Trigonal Pt2AgS3 from first principles

This crystal was modelled from Pt2AgSe3 (P-3m1; itself a constructed crystal) by replacing Se by S.

Method
The geometry is from r2SCAN (our DFT code, 500 eV cutoff) under symmetry constraints. Single-point runs followed with G0W0@HSE06 (VASP). Values from PBEsol (our DFT code) follow a separate relaxation.

Computing times, on virtual CPUs of a shared AMD EPYC server
Method | k-points | One run
r2SCAN (our DFT code) | 4×4×5 | 36 s on 1 CPU
r2SCAN (VASP) | 4×4×5 | not given
PBEsol (our DFT code) | 4×4×5 | 21 s on 1 CPU
TPSS (VASP) | 4×4×5 | not given
B1WC (VASP) | 2×2×3 | not given
HSE06 (our DFT code) | 2×2×3 | 50 s on 1 CPU
G0W0@HSE06 (VASP) | 2×2×2 | not given
evGW0@r2SCAN (VASP) | 2×2×2 | not given
One run is the wall time to compute the 12-atom cell from scratch, at fixed geometry with those k-points, plus any analysis of its bands, orbitals and charges, which differs between methods. Semilocal runs correct the energies, forces and stresses of B1WC (VASP) and HSE06 (our DFT code) for a coarse k-mesh, and a single run's time leaves them out.

The G0W0@HSE06 k-mesh misses a band edge, which was reached by a step of 0.30 eV along the r2SCAN bands. Spin-orbit coupling is left out of the properties listed below, though the crystal holds Pt. The formation energy's elemental references include the S8 molecule.

Structure
The crystal is trigonal (P-3m1). Its primitive cell in extended XYZ format, in Å:
12
Lattice="7.0958 0 0 -3.5479 6.1452 0 0 0 5.1555" pbc="T T T"
S 1.838 1.061 3.977
S 1.71 5.084 1.179
S 5.258 1.061 3.977
S -1.71 5.084 1.179
S 3.548 4.023 3.977
S 0 2.122 1.179
Ag 3.548 2.048 1.944
Ag 0 4.097 3.212
Pt 0 0 0
Pt 1.774 3.073 0
Pt 3.548 0 0
Pt -1.774 3.073 0

Stability
At 0 K, PBEsol finds no imaginary vibration at the zone centre.

Properties
Method | Band gap (eV) | Formation energy (eV/atom) | Volume per atom (Å³) | Bulk modulus (GPa)
r2SCAN | 0.46 | −0.438 | 18.73 | 70
G0W0@HSE06 | 0.60 | n/a | n/a | n/a
PBEsol | 0.06 | −0.362 | 17.97 | 76

In r2SCAN the gap is indirect; the valence edge is mainly S p and Pt d; the conduction edge is mainly Pt d and S p. The self-consistent evGW0@r2SCAN in the program VASP gives a band gap of 0.27 eV. The hybrid HSE06 in our DFT code disagrees on the band gap, giving 1.03 eV. The hybrid B1WC in the program VASP disagrees on the band gap, giving 1.00 eV.